Relaxed structures from a DFT study of an O vacancy near the interface of amorphous HfO2 on amorphous In3GaZn2O8

They can include metastable forms and reference structures, such as a clean host or a free molecule. Learned potentials proposed many of the starting structures, and made any amorphous part.

A reaction's end (Ga10H2Hf40In30O159Zn20), relaxed in r2SCAN:
261
Lattice="11 0 0 0 11 0 0 0 26.6804" pbc="T T T"
O 4.378 5.723 0.335
In 1.735 9.245 0.282
O 5.081 10.988 0.51
Ga 0.844 4.073 0.738
O 3.486 8.247 0.724
O 10.508 5.377 0.909
In 9.629 1.828 0.959
Zn 5.079 1.857 1.078
O 0.419 7.767 1.125
O 7.011 5.289 1.431
Zn 6.919 7.388 1.436
O 7.437 9.649 1.48
O 8.867 7.333 1.59
In 9.63 9.381 1.807
O 0.58 2.608 1.908
O 0.712 10.189 1.919
In 1.862 0.941 2.031
O 1.95 5.037 1.974
In 4.859 9.494 1.963
In 3.666 6.486 2.106
Zn 7.238 0.405 2.296
In 8.888 5.248 2.341
O 3.566 2.147 2.39
Ga 0.746 6.442 2.405
O 9.248 0.396 2.482
O 6.419 2.258 2.519
Zn 5.937 4.106 2.466
O 5.386 7.595 2.749
O 9.133 3.182 2.762
O 3.129 10.392 2.951
Zn 3.031 3.776 3.292
O 2.131 7.318 3.296
O 4.598 5.004 3.467
O 5.791 10.695 3.524
O 10.524 5.896 3.66
Zn 4.272 0.864 3.799
In 1.557 9.222 3.751
O 10.286 9.078 3.899
Zn 7.746 2.42 3.988
In 10.98 3.396 3.971
O 0.686 1.277 4.239
O 7.905 5.604 4.234
In 9.945 0.117 4.533
In 5.779 6.579 4.646
In 9.248 7.359 4.662
O 1.853 3.906 4.788
O 7.293 8.094 4.801
O 8.011 0.689 4.947
In 6.645 9.93 5.303
O 3.498 1.373 5.426
O 9.805 3.689 5.642
O 7.064 3.073 5.695
O 3.867 6.906 5.699
O 1.851 9.174 5.808
Ga 8.079 4.639 5.865
In 1.541 1.277 6.205
In 2.613 5.271 6.177
O 6.316 5.501 6.326
O 4.734 9.704 6.301
O 10.696 0.068 6.519
O 9.881 7.94 6.536
Ga 3.388 8.439 6.589
Ga 4.236 0.414 6.834
Zn 5.471 3.561 6.815
In 7.598 1.389 7.026
Zn 0.295 9.18 6.976
O 7.482 10.304 7.154
O 5.53 1.554 7.385
O 3.793 4.199 7.446
O 1.009 5.597 7.402
O 8.785 5.317 7.479
In 10.599 4.025 7.644
O 2.695 0.334 7.798
O 0.857 2.318 7.911
Ga 9.095 7.094 7.93
O 9.065 2.35 8.088
Zn 6.373 6.087 8.118
O 2.961 8.081 8.386
In 10.326 0.591 8.561
O 6.298 4.038 8.695
O 7.493 7.613 8.689
O 0.539 9.76 8.851
Zn 1.389 6.704 8.961
In 7.014 9.715 9.079
O 10.383 7.071 9.245
Zn 5.374 1.302 9.422
Zn 2.058 2.067 9.412
In 2.631 9.947 9.441
O 7.218 0.904 9.53
In 4.329 4.451 9.492
In 8.072 3.596 9.604
O 4.836 10.359 9.58
O 5.305 6.398 9.734
O 9.101 10.015 9.699
O 10.164 4.3 9.764
O 3.964 2.463 9.875
O 2.671 5.628 10.16
Ga 10.526 8.81 10.259
O 10.446 1.23 10.502
In 3.723 7.38 10.633
O 2.293 0.528 10.724
O 1.319 7.904 10.698
Ga 9.797 5.966 10.756
O 8.014 5.347 10.893
In 6.982 7.087 11.041
O 6.56 9.101 11.12
In 8.488 0.575 11.162
O 1.62 3.006 11.213
O 9.168 7.709 11.333
O 8.406 2.685 11.45
In 10.541 3.098 11.584
O 3.451 9.152 11.626
Ga 5.072 10.15 11.559
Zn 0.74 0.418 11.829
In 3.557 1.95 11.937
O 5.423 0.922 12.14
O 4.067 4.078 12.125
In 2.067 4.849 12.051
O 10.917 5.329 12.131
O 10.87 9.694 12.053
O 5.178 6.853 12.424
In 1.4 8.369 12.757
O 8.128 10.691 13.002
O 10.778 1.55 13.124
In 9.14 8.806 13.107
Zn 7.968 3.483 13.17
Ga 4.978 5.204 13.216
O 2.247 6.498 13.435
O 2.575 1.006 13.56
H 9.409 4.04 13.649
O 5.173 9.942 13.626
H 7.494 2.02 13.753
O 1.239 3.939 13.947
O 6.492 4.456 13.872
O 10.696 7.592 13.906
O 7.589 7.697 13.904
Zn 5.735 8.113 13.863
Hf 6.435 0.485 14.206
Hf 0.08 5.665 14.27
Zn 3.381 10.399 14.327
Zn 9.704 0.753 14.581
Hf 1.161 2.063 14.651
O 2.236 8.797 14.722
O 4.238 5.298 14.975
O 5.158 1.972 15.075
Zn 7.956 6.657 15.415
Hf 3.076 6.973 15.369
O 0.44 10.975 15.376
O 8.108 0.279 15.455
O 10.39 2.444 15.618
O 9.561 5.538 15.58
O 4.861 7.989 15.636
Hf 5.736 3.92 15.743
O 1.334 6.014 15.944
O 2.424 2.39 16.221
O 5.847 10.814 16.198
O 3.096 10.745 16.295
O 7.436 2.791 16.379
Hf 9.232 3.764 16.535
O 6.785 5.466 16.477
Hf 1.341 9.787 16.609
Hf 4.331 1.229 16.834
O 7.641 7.941 16.996
Hf 5.801 8.943 17.153
Hf 7.768 0.886 17.315
O 4.609 3.438 17.361
O 2.563 7.801 17.364
O 10.782 8.21 17.362
O 0.143 4.185 17.604
O 9.483 10.689 17.697
Hf 2.021 3.328 17.906
Hf 0.857 6.539 17.869
O 9.252 2.123 18.217
O 8.671 4.731 18.222
O 5.925 1.285 18.323
Hf 9.034 8.79 18.313
Hf 7.051 6.037 18.39
O 5.341 7.412 18.445
O 4.5 9.899 18.521
O 7.221 10.023 18.502
O 1.277 10.684 18.459
O 3.346 1.879 18.675
O 2.254 5.156 18.808
O 0.88 2.162 19.114
Hf 10.492 0.571 19.228
Hf 5.22 2.999 19.448
O 5.99 4.809 19.397
Hf 3.653 8.157 19.396
Hf 10.089 3.706 19.456
O 8.357 7.21 19.501
O 10.722 5.881 19.568
O 1.512 7.678 19.727
O 10.042 9.446 19.982
Hf 5.91 10.713 20.022
Hf 2.501 0.664 20.085
O 6.823 2.418 20.497
O 4.513 1.036 20.725
O 9.829 1.954 20.703
O 8.732 4.512 20.742
Hf 1.558 5.745 20.734
O 3.642 6.601 20.721
O 2.714 9.697 20.727
O 5.096 9.05 20.915
O 0.632 0.177 21.006
O 0.508 3.98 21.073
O 4.277 3.688 21.155
Hf 9.313 6.361 21.16
Hf 0.702 9.071 21.202
O 7.351 10.654 21.368
O 2.296 1.908 21.719
O 0.133 6.977 21.915
Hf 7.5 3.459 21.977
Hf 0.312 2.119 22.102
O 8.036 7.62 22.099
Hf 4.433 5.484 22.248
O 6.442 5.188 22.393
O 2.287 5.622 22.604
Hf 3.92 9.121 22.599
Hf 4.151 2.137 22.655
Hf 8.213 9.534 22.668
O 1.977 8.561 22.829
O 10.232 9.401 22.794
O 4.203 0.02 23.114
O 8.895 5.39 23.094
O 6.2 2.344 23.242
O 8.914 2.607 23.267
O 4.832 7.363 23.29
O 4.061 4.036 23.642
O 0.61 0.66 23.734
O 0.453 3.236 23.822
Hf 7.28 6.588 23.813
Hf 1.367 6.879 23.869
O 7.286 8.651 24.272
O 8.627 10.924 24.252
Hf 9.746 4.196 24.539
O 3.217 1.819 24.556
Hf 7.53 1.703 24.68
Hf 10.512 10.239 24.705
O 6.141 0.186 24.923
O 10.946 5.9 24.923
O 3.762 9.185 24.858
O 5.772 5.779 24.997
O 2.817 6.304 25.088
O 0.598 8.499 25.249
Hf 4.134 0.107 25.265
Hf 1.188 1.876 25.284
O 8.058 3.51 25.48
O 8.408 6.267 25.507
Hf 3.881 4.3 25.61
Hf 4.51 7.372 25.599
Hf 7.289 9.892 26.089
O 10.852 0.552 26.212
O 10.609 3.11 26.197
O 9.297 9.143 26.221
O 5.316 3.122 26.341
O 2.182 3.498 26.281
Zn 6.777 4.68 26.308
Hf 10.035 7.104 26.367
O 2.394 0.298 26.513
O 7.937 0.963 26.64
O 6.059 8.281 26.566

A reaction's end (Ga10H2Hf40In30O159Zn20), relaxed in r2SCAN:
261
Lattice="11 0 0 0 11 0 0 0 26.6804" pbc="T T T"
O 4.38 5.718 0.334
In 1.744 9.242 0.282
O 5.087 10.983 0.514
Ga 0.854 4.067 0.743
O 3.494 8.243 0.73
O 10.526 5.38 0.916
In 9.636 1.821 0.952
Zn 5.081 1.853 1.079
O 0.421 7.768 1.129
O 7.012 5.28 1.431
Zn 6.92 7.378 1.439
O 7.442 9.64 1.485
O 8.869 7.324 1.586
In 9.64 9.374 1.803
O 0.59 2.603 1.913
O 0.726 10.187 1.927
In 1.879 0.938 2.025
O 1.956 5.027 1.996
In 4.871 9.488 1.968
In 3.675 6.48 2.108
Zn 7.242 0.394 2.296
In 8.894 5.248 2.334
O 3.578 2.146 2.41
Ga 0.749 6.439 2.409
O 9.257 0.392 2.483
O 6.426 2.248 2.518
Zn 5.942 4.098 2.474
O 9.145 3.182 2.753
O 5.395 7.589 2.769
O 3.144 10.391 2.96
Zn 3.035 3.774 3.317
O 2.137 7.314 3.299
O 4.605 4.999 3.478
O 5.805 10.682 3.547
O 10.526 5.888 3.669
Zn 4.284 0.856 3.814
In 1.573 9.218 3.754
O 10.292 9.067 3.898
Zn 7.768 2.406 3.967
In 10.99 3.395 3.973
O 0.704 1.274 4.238
O 7.898 5.61 4.223
In 9.972 0.108 4.527
In 5.773 6.564 4.672
In 9.254 7.354 4.678
O 1.864 3.879 4.829
O 8.029 0.666 4.943
O 7.292 8.073 4.88
In 6.651 9.922 5.335
O 3.522 1.365 5.452
O 9.789 3.644 5.636
O 7.057 3.068 5.664
O 3.864 6.884 5.741
Ga 8.079 4.633 5.837
O 1.88 9.18 5.816
In 1.553 1.31 6.201
In 2.62 5.235 6.241
O 4.746 9.707 6.344
O 6.311 5.469 6.351
O 10.718 0.073 6.522
O 9.905 7.976 6.539
Ga 3.403 8.434 6.608
Zn 5.492 3.564 6.846
Ga 4.253 0.423 6.872
In 7.632 1.409 6.964
Zn 0.326 9.198 6.979
O 7.477 10.338 7.203
O 5.571 1.557 7.407
O 8.812 5.363 7.4
O 0.992 5.576 7.432
O 3.818 4.178 7.509
In 10.545 4.019 7.665
O 2.705 0.372 7.839
O 0.845 2.331 7.905
Ga 9.122 7.111 7.92
O 9.077 2.312 8.087
Zn 6.466 6.035 8.158
O 2.974 8.107 8.417
In 10.34 0.581 8.572
O 7.531 7.596 8.72
O 6.37 4.03 8.76
O 0.537 9.744 8.872
Zn 1.377 6.725 8.964
In 7.033 9.694 9.109
O 10.368 7.028 9.271
Zn 5.416 1.307 9.429
Zn 2.106 2.061 9.358
In 2.631 9.97 9.472
In 4.385 4.429 9.562
O 4.901 10.39 9.57
O 7.28 1.077 9.683
In 8.012 3.314 9.747
O 9.09 10.014 9.72
O 9.996 4.267 9.781
O 5.384 6.371 9.78
O 3.992 2.432 9.887
O 2.709 5.678 10.089
Ga 10.52 8.785 10.286
O 10.45 1.209 10.526
In 3.785 7.393 10.589
O 2.274 0.544 10.757
Ga 9.751 5.929 10.785
O 1.259 7.872 10.751
O 1.627 3.068 11.066
O 6.548 9.097 11.132
O 7.978 5.257 11.22
In 6.983 7.073 11.163
In 8.562 0.522 11.257
O 9.14 7.682 11.341
O 3.448 9.169 11.524
In 10.597 3.06 11.574
Ga 5.067 10.161 11.556
O 8.454 2.644 11.708
Zn 0.764 0.413 11.932
In 2.054 4.92 11.937
In 3.494 1.985 11.955
O 4.071 4.109 12.003
O 10.859 5.253 12.145
O 10.821 9.707 12.064
O 5.372 0.923 12.221
O 5.147 6.831 12.451
In 1.349 8.347 12.803
Zn 8.09 4.141 12.923
O 8.065 10.663 13.054
O 10.753 1.564 13.185
Ga 4.943 5.152 13.206
In 9.149 8.771 13.157
O 2.219 6.474 13.436
O 2.467 1.068 13.583
O 5.087 9.884 13.619
O 1.425 3.93 13.723
O 6.421 4.256 13.791
O 7.552 7.63 13.833
O 10.679 7.547 13.905
Zn 5.698 8.074 13.905
H 9.298 4.056 14.004
Hf 6.301 0.408 14.203
Hf 0.173 5.602 14.319
Zn 3.274 10.453 14.33
Zn 9.744 0.535 14.675
Hf 1.054 2.25 14.682
O 2.311 8.757 14.688
O 4.256 5.272 14.945
O 5.204 1.956 15.059
H 0.046 4.005 15.333
O 0.265 10.519 15.283
O 7.983 0.412 15.41
Zn 8.023 6.737 15.439
Hf 3.114 6.952 15.361
O 9.633 5.752 15.695
O 4.884 7.942 15.67
O 10.364 2.05 15.836
Hf 5.816 3.926 15.752
O 1.419 5.967 15.971
O 5.697 10.722 16.103
O 2.406 2.441 16.206
O 7.546 2.895 16.313
O 2.989 10.81 16.276
Hf 9.458 3.809 16.391
O 6.728 5.564 16.415
Hf 1.328 9.693 16.635
Hf 4.306 1.224 16.8
O 7.656 7.986 16.981
Hf 5.805 8.942 17.175
Hf 7.825 1.012 17.302
O 4.626 3.42 17.324
O 2.544 7.82 17.351
O 10.777 8.196 17.408
O 0.174 4.17 17.645
O 9.468 10.716 17.686
Hf 2.054 3.327 17.927
Hf 0.839 6.522 17.865
O 8.7 4.72 18.107
O 5.957 1.304 18.247
O 9.236 2.132 18.297
Hf 7.108 6.005 18.341
Hf 9.026 8.819 18.315
O 5.34 7.414 18.456
O 4.483 9.919 18.519
O 7.207 10.046 18.485
O 1.252 10.668 18.466
O 3.365 1.863 18.654
O 2.263 5.162 18.82
O 0.902 2.15 19.13
Hf 10.488 0.575 19.233
O 6.018 4.785 19.334
Hf 5.238 2.99 19.42
Hf 10.06 3.711 19.44
Hf 3.66 8.155 19.391
O 8.36 7.215 19.483
O 10.713 5.881 19.562
O 1.509 7.674 19.723
O 10.027 9.467 19.993
Hf 5.923 10.717 20.011
Hf 2.5 0.652 20.064
O 6.828 2.392 20.48
O 4.52 1.036 20.703
O 9.831 1.964 20.73
O 8.68 4.536 20.684
Hf 1.553 5.748 20.733
O 3.643 6.612 20.732
O 2.715 9.691 20.729
O 5.103 9.058 20.906
O 0.639 0.178 21.011
O 4.303 3.691 21.135
O 0.492 3.992 21.072
Hf 9.308 6.364 21.142
Hf 0.703 9.072 21.194
O 7.35 10.649 21.373
O 2.311 1.912 21.7
O 0.13 6.979 21.911
Hf 7.511 3.444 21.96
Hf 0.331 2.128 22.09
O 8.036 7.616 22.094
Hf 4.438 5.477 22.24
O 6.446 5.174 22.387
Hf 4.159 2.131 22.636
O 2.288 5.615 22.602
Hf 3.926 9.117 22.588
Hf 8.217 9.53 22.668
O 1.98 8.559 22.826
O 10.236 9.398 22.797
O 4.208 0.016 23.107
O 8.899 5.371 23.071
O 6.207 2.339 23.23
O 8.905 2.608 23.273
O 4.844 7.36 23.288
O 4.063 4.028 23.632
O 0.618 0.658 23.734
O 0.451 3.234 23.822
Hf 7.285 6.576 23.802
Hf 1.372 6.876 23.861
O 7.296 8.641 24.275
O 8.631 10.92 24.256
O 3.221 1.815 24.549
Hf 9.743 4.197 24.538
Hf 7.531 1.702 24.677
Hf 10.52 10.239 24.7
O 6.145 0.18 24.922
O 10.953 5.898 24.919
O 3.768 9.183 24.858
O 5.779 5.773 24.996
O 2.825 6.302 25.083
Hf 4.139 0.105 25.259
Hf 1.192 1.878 25.278
O 0.603 8.496 25.252
O 8.065 3.501 25.493
O 8.424 6.248 25.492
Hf 3.886 4.296 25.601
Hf 4.517 7.369 25.594
Hf 7.295 9.886 26.088
O 10.86 0.551 26.213
O 10.617 3.112 26.2
O 9.303 9.138 26.224
O 5.317 3.113 26.337
O 2.192 3.497 26.284
Zn 6.778 4.671 26.308
Hf 10.044 7.101 26.362
O 2.404 0.296 26.518
O 7.942 0.953 26.642
O 6.064 8.274 26.572

A reaction's end (Ga10H2Hf40In30O159Zn20), relaxed in r2SCAN:
261
Lattice="11 0 0 0 11 0 0 0 26.6804" pbc="T T T"
O 4.371 5.699 0.325
In 1.753 9.244 0.302
O 5.099 10.952 0.481
Ga 0.836 4.068 0.736
O 3.506 8.228 0.712
In 9.619 1.816 0.947
O 10.49 5.355 0.862
Zn 5.075 1.827 1.07
O 0.449 7.727 1.104
O 6.996 5.266 1.411
Zn 6.919 7.365 1.429
O 8.871 7.319 1.537
O 7.438 9.642 1.47
In 9.639 9.363 1.805
O 0.554 2.599 1.874
O 0.722 10.164 1.916
O 1.942 5.015 1.994
In 4.861 9.483 1.974
In 1.824 0.942 2.125
In 3.679 6.46 2.11
In 8.884 5.25 2.31
Zn 7.258 0.357 2.374
O 3.556 2.142 2.375
Ga 0.764 6.441 2.421
O 9.264 0.379 2.464
O 6.394 2.212 2.513
Zn 5.944 4.081 2.487
O 9.118 3.181 2.715
O 5.405 7.577 2.742
O 3.144 10.385 2.956
Zn 3.029 3.753 3.33
O 2.155 7.303 3.31
O 4.592 4.984 3.476
O 10.531 5.854 3.648
O 5.799 10.647 3.554
Zn 4.319 0.88 3.768
In 1.587 9.209 3.79
Zn 7.769 2.415 3.934
In 10.961 3.423 3.944
O 10.302 9.041 3.887
O 0.719 1.287 4.189
O 7.889 5.61 4.197
In 9.997 0.094 4.518
In 5.779 6.564 4.65
In 9.264 7.349 4.687
O 8.036 0.66 4.897
O 1.848 3.811 4.86
O 7.295 8.053 4.912
In 6.662 9.905 5.347
O 3.555 1.399 5.404
O 7.043 3.081 5.619
O 9.779 3.685 5.629
Ga 8.07 4.648 5.821
O 3.894 6.885 5.751
O 1.907 9.149 5.852
In 1.58 1.46 6.156
In 2.605 5.263 6.182
O 6.304 5.458 6.332
O 4.772 9.71 6.407
O 10.781 0.117 6.502
O 9.896 8.013 6.555
Ga 3.432 8.422 6.628
Ga 4.26 0.449 6.815
Zn 5.468 3.571 6.784
In 7.64 1.433 6.883
Zn 0.337 9.227 6.969
O 7.523 10.369 7.2
O 5.581 1.57 7.396
O 3.77 4.142 7.448
O 8.783 5.378 7.423
O 0.997 5.608 7.414
In 10.555 4.058 7.632
O 2.733 0.47 7.822
O 0.848 2.377 7.931
Ga 9.097 7.136 7.912
O 9.08 2.333 8.034
Zn 6.445 6.057 8.118
In 10.351 0.61 8.522
O 2.976 8.116 8.457
O 6.335 4.062 8.735
O 7.499 7.626 8.739
O 0.549 9.769 8.893
Zn 1.361 6.704 8.959
In 7.019 9.755 9.084
Zn 2.136 2.108 9.348
O 10.35 7.05 9.27
Zn 5.396 1.358 9.378
In 4.338 4.484 9.45
In 2.66 10.036 9.392
In 8.029 3.322 9.627
O 4.895 10.431 9.62
O 7.263 1.154 9.701
O 5.299 6.434 9.72
O 9.079 10.026 9.724
O 10.022 4.281 9.79
O 4.005 2.505 9.934
O 2.667 5.623 10.158
Ga 10.518 8.795 10.258
O 10.392 1.249 10.485
In 3.675 7.422 10.559
O 2.299 0.571 10.725
Ga 9.741 5.941 10.76
O 1.256 7.819 10.765
O 7.907 5.326 11.025
In 6.932 7.157 10.983
In 8.529 0.528 11.225
O 1.624 3.039 11.188
O 6.602 9.19 11.176
O 9.116 7.674 11.342
In 10.577 3.069 11.563
O 3.435 9.184 11.613
Ga 5.065 10.183 11.575
O 8.447 2.734 11.71
Zn 0.732 0.404 11.782
In 3.548 1.971 11.957
In 2.041 4.873 12.034
O 10.826 9.698 12.044
O 4.017 4.077 12.223
O 10.754 5.242 12.219
O 5.428 0.936 12.271
O 5.159 6.857 12.441
Zn 7.623 4.207 12.54
In 1.405 8.406 12.764
O 10.787 1.51 13.107
In 9.117 8.788 13.109
O 8.139 10.74 13.093
Ga 4.872 5.252 13.285
O 2.201 6.487 13.464
O 2.571 1.014 13.573
H 7.715 2.131 13.55
O 5.139 9.904 13.667
O 6.438 4.459 13.895
O 10.691 7.636 13.938
O 7.58 7.707 13.943
Zn 5.721 8.083 13.879
O 1.203 3.938 13.958
Hf 6.346 0.425 14.24
H 7.599 2.299 14.281
Hf 0.153 5.727 14.278
Zn 3.337 10.405 14.342
Zn 9.717 0.632 14.586
Hf 1.134 2.056 14.64
O 2.232 8.794 14.728
O 4.192 5.303 15.042
O 5.187 1.97 15.1
O 9.41 5.267 15.173
Zn 7.935 6.611 15.416
Hf 3.064 7.012 15.422
O 0.427 10.951 15.383
O 8.057 0.337 15.479
O 10.31 2.402 15.524
O 4.862 7.968 15.658
Hf 5.694 3.94 15.81
O 1.298 6.054 15.982
O 2.402 2.365 16.213
O 5.782 10.765 16.172
O 3.067 10.734 16.306
O 7.423 2.828 16.375
Hf 9.25 3.732 16.523
O 6.727 5.5 16.486
Hf 1.318 9.786 16.651
Hf 4.304 1.202 16.85
O 7.667 7.923 16.999
Hf 5.815 8.924 17.171
Hf 7.772 0.909 17.345
O 4.545 3.441 17.372
O 2.567 7.831 17.371
O 10.779 8.216 17.371
O 0.156 4.158 17.55
O 9.486 10.713 17.707
Hf 2.045 3.326 17.9
Hf 0.88 6.567 17.924
O 8.743 4.842 18.124
O 9.24 2.159 18.202
O 5.919 1.287 18.3
Hf 9.036 8.806 18.331
Hf 7.081 6.053 18.403
O 5.358 7.415 18.468
O 4.516 9.902 18.515
O 7.222 10.032 18.484
O 1.269 10.695 18.471
O 3.34 1.848 18.67
O 2.256 5.156 18.805
O 0.88 2.18 19.106
Hf 10.494 0.587 19.248
O 6.017 4.779 19.343
Hf 10.118 3.732 19.442
Hf 3.677 8.171 19.436
Hf 5.223 2.991 19.471
O 8.371 7.235 19.518
O 10.739 5.883 19.56
O 1.534 7.681 19.732
O 10.056 9.463 19.978
Hf 5.91 10.717 20.03
Hf 2.5 0.677 20.117
O 6.835 2.408 20.482
O 8.694 4.526 20.647
O 4.519 1.041 20.723
O 9.829 1.98 20.686
O 3.658 6.592 20.719
O 2.716 9.711 20.73
Hf 1.577 5.741 20.755
O 5.095 9.053 20.912
O 0.625 0.187 21.015
O 4.278 3.696 21.144
O 0.494 3.995 21.068
Hf 9.324 6.345 21.174
Hf 0.706 9.077 21.22
O 7.369 10.632 21.343
O 2.29 1.926 21.726
O 0.151 6.973 21.901
Hf 7.541 3.457 21.968
Hf 0.294 2.123 22.132
O 8.059 7.603 22.099
Hf 4.451 5.489 22.27
O 6.455 5.173 22.372
O 2.299 5.618 22.607
Hf 3.929 9.118 22.627
Hf 4.16 2.145 22.667
Hf 8.229 9.522 22.665
O 1.991 8.559 22.823
O 10.25 9.384 22.784
O 8.9 5.337 23.036
O 4.191 0.026 23.102
O 6.22 2.341 23.2
O 8.96 2.588 23.236
O 4.856 7.354 23.272
O 4.076 4.033 23.636
O 0.607 0.664 23.728
O 0.478 3.247 23.816
Hf 7.288 6.574 23.813
Hf 1.38 6.88 23.886
O 8.649 10.916 24.214
O 7.294 8.642 24.252
Hf 9.759 4.193 24.545
O 3.236 1.832 24.556
Hf 7.547 1.678 24.653
Hf 10.521 10.227 24.716
O 3.8 9.171 24.836
O 6.151 0.175 24.887
O 10.957 5.892 24.897
O 5.781 5.764 24.986
O 2.832 6.295 25.074
O 0.613 8.489 25.242
Hf 4.138 0.102 25.262
Hf 1.197 1.857 25.299
O 8.04 3.506 25.42
O 8.444 6.233 25.452
Hf 3.876 4.276 25.611
Hf 4.525 7.356 25.614
Hf 7.286 9.891 26.091
O 10.856 0.529 26.207
O 10.598 3.081 26.163
O 9.296 9.132 26.194
O 5.309 3.09 26.322
O 2.167 3.502 26.27
Zn 6.76 4.631 26.305
Hf 10.047 7.098 26.358
O 2.396 0.278 26.462
O 6.091 8.248 26.538
O 7.951 0.952 26.588
